Relaxed crystal structures

RbCr2F6 (C2), relaxed in r2SCAN:
{"group": "C2", "cell": {"a": 10.52, "b": 10.563, "c": 9.9, "beta": 92.28}, "sites": [["Rb", "2a", 0, 0, 0], ["Rb", "2b", 0, 0.4505, 0.5], ["Rb", "4c", 0.2276, 0.7113, 0.245], ["Cr", "4c", 0.1116, 0.5991, 0.8564], ["Cr", "4c", 0.1164, 0.8734, 0.6424], ["Cr", "4c", 0.1359, 0.3549, 0.1057], ["Cr", "4c", 0.1405, 0.1266, 0.3926], ["F", "2a", 0, 0.2688, 0], ["F", "2a", 0, 0.6356, 0], ["F", "2b", 0, 0.1788, 0.5], ["F", "2b", 0, 0.8066, 0.5], ["F", "4c", 0.0249, 0.5082, 0.2289], ["F", "4c", 0.0413, 0.0027, 0.2978], ["F", "4c", 0.0445, 0.7503, 0.773], ["F", "4c", 0.085, 0.2499, 0.2618], ["F", "4c", 0.1801, 0.4462, 0.9372], ["F", "4c", 0.194, 0.0123, 0.5335], ["F", "4c", 0.2126, 0.5697, 0.7021], ["F", "4c", 0.2188, 0.9402, 0.7988], ["F", "4c", 0.2367, 0.2575, 0.4794], ["F", "4c", 0.2428, 0.6897, 0.9513]]}

RbNiCrF6 (Imma), relaxed in r2SCAN:
{"group": "Imma", "cell": {"a": 7.238, "b": 7.154, "c": 10.2}, "sites": [["Rb", "4e", 0, 0.25, 0.3626], ["Ni", "4a", 0, 0, 0], ["Cr", "4d", 0.25, 0.25, 0.75], ["F", "4e", 0, 0.25, 0.0792], ["F", "4e", 0, 0.25, 0.6865], ["F", "16j", 0.204, 0.0583, 0.8736]]}

RbNiCrF6 (F-43m), relaxed in r2SCAN:
{"group": "F-43m", "cell": {"a": 7.901}, "sites": [["Rb", "4c", 0.25, 0.25, 0.25], ["Ni", "4b", 0.5, 0.5, 0.5], ["Cr", "4a", 0, 0, 0], ["F", "24f", 0.2442, 0, 0]]}

RbCr2F6 (Fm-3m), relaxed in r2SCAN:
{"group": "Fm-3m", "cell": {"a": 8.008}, "sites": [["Rb", "4a", 0, 0, 0], ["Cr", "8c", 0.25, 0.25, 0.25], ["F", "24d", 0, 0.25, 0.25]]}

RbNiCrF6 (P42/mmc), relaxed in r2SCAN:
{"group": "P4_2/mmc", "cell": {"a": 5.577, "c": 7.949}, "sites": [["Rb", "2e", 0, 0, 0.25], ["Cr", "2c", 0, 0.5, 0], ["Ni", "2d", 0, 0.5, 0.5], ["F", "4i", 0, 0.5, 0.2434], ["F", "8q", 0.242, 0.2531, 0]]}

RbCoCrF6 (F-43m), relaxed in r2SCAN:
{"group": "F-43m", "cell": {"a": 7.958}, "sites": [["Rb", "4a", 0, 0, 0], ["Co", "4c", 0.25, 0.25, 0.25], ["Cr", "4d", 0.75, 0.75, 0.75], ["F", "24g", 0.5078, 0.25, 0.25]]}

RbNiMoF6 (F-43m), relaxed in r2SCAN:
{"group": "F-43m", "cell": {"a": 8.145}, "sites": [["Rb", "4c", 0.25, 0.25, 0.25], ["Ni", "4b", 0.5, 0.5, 0.5], ["Mo", "4a", 0, 0, 0], ["F", "24f", 0.2534, 0, 0]]}

RbNiMoF6 (F-43m), relaxed in r2SCANh:
{"group": "F-43m", "cell": {"a": 8.134}, "sites": [["Rb", "4c", 0.25, 0.25, 0.25], ["Ni", "4b", 0.5, 0.5, 0.5], ["Mo", "4a", 0, 0, 0], ["F", "24f", 0.2531, 0, 0]]}

RbPdCrF6 (F-43m), relaxed in r2SCAN:
{"group": "F-43m", "cell": {"a": 8.183}, "sites": [["Rb", "4c", 0.25, 0.25, 0.25], ["Pd", "4b", 0.5, 0.5, 0.5], ["Cr", "4a", 0, 0, 0], ["F", "24f", 0.2348, 0, 0]]}
